Relaxed structures: 4H SiC(10-10) on Pnnm RuP2(001)

2 cells of SiC(10-10) on 2 of RuP2(001), with [1-210] along [010]; the film is strained by +1.5% and −4.2% in the plane and +0.9% along its normal. The learned potential PET-MAD placed the film on the substrate, for up to three pairs of terminations. DFT then relaxed up to 6 Å on each side of the interface, with the rest of the substrate held and the rest of the film rigid, and the same atoms of each slab alone.

The strained slab of 4H SiC(10-10) alone (56 C and 56 Si atoms), relaxed in r2SCAN+rVV10:
112
Lattice="0 5.8914 0 -10.2093 0 0 0 0 32" pbc="T T F"
C -3.319 1.693 7.133
C -3.32 4.638 7.133
Si -1.612 1.693 7.223
Si -1.612 4.638 7.223
Si -4.119 0.22 7.809
C -0.722 0.22 7.828
Si -4.12 3.166 7.809
C -0.723 3.166 7.828
C -5.952 0.22 7.982
C -5.952 3.166 7.982
Si -9.096 0.22 8.106
Si -9.096 3.166 8.106
Si -6.538 1.693 8.803
Si -6.538 4.639 8.803
C -8.457 1.693 8.903
C -8.457 4.638 8.903
C -3.418 0.22 9.686
Si -1.549 0.22 9.72
C -3.418 3.166 9.686
Si -1.548 3.166 9.72
C -5.956 1.693 10.638
Si -4.063 1.694 10.601
C -0.84 1.693 10.603
C -5.956 4.639 10.639
Si -4.064 4.639 10.601
C -0.84 4.639 10.603
Si -9.16 1.693 10.68
Si -9.16 4.639 10.68
Si -6.584 0.221 11.539
Si -6.584 3.166 11.539
C -8.506 0.22 11.567
C -8.506 3.166 11.567
C -3.409 1.695 12.382
Si -1.508 1.693 12.397
C -3.409 4.641 12.382
Si -1.508 4.638 12.397
Si -9.164 0.219 13.328
C -5.955 0.221 13.313
Si -4.059 0.221 13.303
C -0.85 0.22 13.318
Si -9.164 3.165 13.328
C -5.955 3.167 13.313
Si -4.059 3.167 13.303
C -0.85 3.166 13.318
C -8.514 1.693 14.249
Si -6.612 1.694 14.235
C -8.514 4.639 14.249
Si -6.612 4.64 14.235
C -3.409 0.222 15.067
Si -1.508 0.22 15.082
C -3.409 3.168 15.067
Si -1.508 3.166 15.082
Si -9.164 1.692 16.012
C -5.955 1.694 15.998
Si -4.059 1.694 15.988
C -0.85 1.693 16.002
Si -9.164 4.638 16.012
C -5.955 4.64 15.998
Si -4.059 4.64 15.988
C -0.85 4.639 16.002
C -8.514 0.221 16.934
Si -6.612 0.221 16.919
C -8.514 3.166 16.934
Si -6.612 3.167 16.919
C -3.409 1.695 17.752
Si -1.508 1.693 17.767
C -3.409 4.641 17.752
Si -1.508 4.638 17.767
Si -9.164 0.219 18.697
C -5.955 0.221 18.683
Si -4.059 0.221 18.673
C -0.85 0.22 18.687
Si -9.164 3.165 18.697
C -5.955 3.167 18.683
Si -4.059 3.167 18.673
C -0.85 3.166 18.687
C -8.514 1.693 19.618
Si -6.612 1.694 19.604
C -8.514 4.639 19.618
Si -6.612 4.64 19.604
C -3.4 0.222 20.434
C -3.4 3.168 20.434
Si -1.478 0.221 20.457
Si -1.478 3.167 20.457
Si -4.047 1.695 21.325
Si -4.047 4.641 21.325
Si -9.164 1.693 21.402
C -5.936 1.694 21.392
C -0.847 1.694 21.354
Si -9.164 4.639 21.402
C -5.936 4.64 21.392
C -0.847 4.64 21.354
C -8.51 0.22 22.308
Si -6.66 0.222 22.256
C -8.51 3.166 22.308
Si -6.66 3.167 22.256
C -3.38 1.695 23.096
C -3.38 4.641 23.096
Si -1.447 1.696 23.193
Si -1.447 4.642 23.193
Si -4.022 0.222 23.927
Si -4.022 3.168 23.927
C -0.823 0.224 23.97
C -0.823 3.169 23.97
Si -9.239 0.223 24.211
C -5.854 0.222 24.163
Si -9.239 3.169 24.211
C -5.854 3.167 24.163
Si -6.738 1.695 24.767
Si -6.738 4.641 24.767
C -8.439 1.696 24.873
C -8.439 4.642 24.873
